Relaxed surfaces of CuHgInTe3 (Cm)

Miller indices refer to the conventional cell with roughly a = 15.0 Å, b = 4.5 Å, c = 6.4 Å, beta = 115.3°. A slab's termination, or an adsorbate's site, needn't be the most stable one. Unless it was free, the lattice is the bulk crystal's, which may come from another functional.

A (20-1) slab (6 Cu, 6 Hg, 6 In and 18 Te atoms), relaxed in r2SCAN+rVV10 with the first 12 atoms held:
36
Lattice="7.727 0 0 -2.564 8.5249 0 0 0 29.9251" pbc="T T F"
Te 2.418 0.727 12.883
Te 1.136 4.99 12.883
Cu 0.002 0.001 13.368
Cu -1.28 4.263 13.368
Te 6.565 1.975 14.508
Te 5.283 6.237 14.508
In 3.974 1.195 15.161
In 2.692 5.458 15.161
Te 2.707 3.138 16.8
Te 1.425 7.401 16.8
Hg -0.037 2.313 17.042
Hg -1.319 6.575 17.042
Te 5.291 0.796 7.123
Te 3.526 6.478 7.127
Cu 3.068 0.844 8.205
Cu 1.676 5.25 8.215
Te 1.533 2.781 8.722
Te -0.073 6.979 8.809
In 6.626 1.878 9.384
In 5.043 6.269 9.504
Te 5.324 3.873 10.996
Te 3.931 8.217 11.182
Hg 1.179 7.33 11.31
Hg 2.57 3.09 11.372
Te 6.306 4.22 18.625
Te 5.024 8.485 18.58
Cu 3.872 3.49 19.096
Cu 2.625 7.767 19.051
Te 3.939 1.149 20.146
Te 2.676 5.493 20.161
In 1.365 0.409 20.926
In 0.147 4.695 20.957
Hg 5.13 2.445 22.37
Hg 4.365 5.012 22.412
Te 0.294 2.391 22.599
Te -1.008 6.69 22.608

A (31-1) slab (5 Cu, 5 Hg, 5 In and 15 Te atoms), relaxed in r2SCAN+rVV10 with the first 12 atoms held:
30
Lattice="7.727 0 0 -1.2991 7.6179 0 0 0 29.3616" pbc="T T F"
Te 3.721 7.119 11.793
In 5.035 2.265 12.449
Te 2.444 3.27 12.601
Cu 2.562 5.639 13.564
Te 0.146 6.483 13.788
Hg 1.319 1.594 14.531
Te 6.302 2.32 14.99
In 6.317 5.084 15.646
Te 3.726 6.09 15.798
Cu 5.143 0.84 16.76
Te 2.727 1.684 16.985
Hg 2.601 4.413 17.728
Te 5.081 0.742 7.095
Cu 7.226 0.412 8.141
Te 2.203 4.27 8.28
Hg 4.634 3.064 8.6
In 2.606 6.864 9.156
Te 1.382 0.46 9.651
Cu 1.369 2.96 10.301
Te 6.587 3.627 10.544
Hg 6.417 6.343 11.342
Te -0.157 5.092 18.195
In 1.167 0.222 18.822
Te 6.337 1.353 18.981
Cu 6.595 3.64 20.148
Te 4.09 4.523 20.215
Hg 3.438 7.233 20.397
Te 2.259 0.327 21.448
In 1.979 3.135 21.408
Te -0.202 4.219 22.421
